Relaxed structures from a DFT study of the gas-phase protolysis Rh(C2H4)2(acac) + HCOOH → Rh(C2H4)2(HCOO) + Hacac; Hacac: acetylacetone (enol), acac: acetylacetonate

They can include metastable forms and fragments. Learned potentials proposed many of the starting structures.

The reactants' complex (10 C, 17 H, 4 O and 1 Rh atoms, singlet), relaxed in ωB97X-D3(BJ):
32
pbc="F F F"
Rh -1.12 -0.178 -0.486
C -1.338 -2.276 -0.359
H -2.382 -2.591 -0.445
H -0.834 -2.604 0.556
C -0.604 -1.952 -1.503
H 0.49 -1.998 -1.504
H -1.065 -2.008 -2.493
C -3.197 -0.007 -0.759
H -3.512 0.833 -0.131
H -3.731 -0.946 -0.586
C -2.548 0.234 -1.974
H -2.359 1.261 -2.303
H -2.565 -0.516 -2.771
C -0.55 3.968 0.661
H -1.435 4.08 1.307
H 0.291 4.522 1.097
H -0.806 4.396 -0.32
C -0.256 2.496 0.494
O -1.178 1.827 -0.061
C 0.98 1.989 0.953
H 1.677 2.709 1.381
C 1.391 0.653 0.933
C 2.751 0.295 1.476
H 3.326 -0.215 0.687
H 2.638 -0.413 2.312
H 3.304 1.177 1.824
O 0.703 -0.337 0.487
O 3.113 -2.455 -0.749
C 2.681 -3.133 0.151
H 3.061 -4.148 0.392
O 1.705 -2.787 0.984
H 1.369 -1.876 0.747
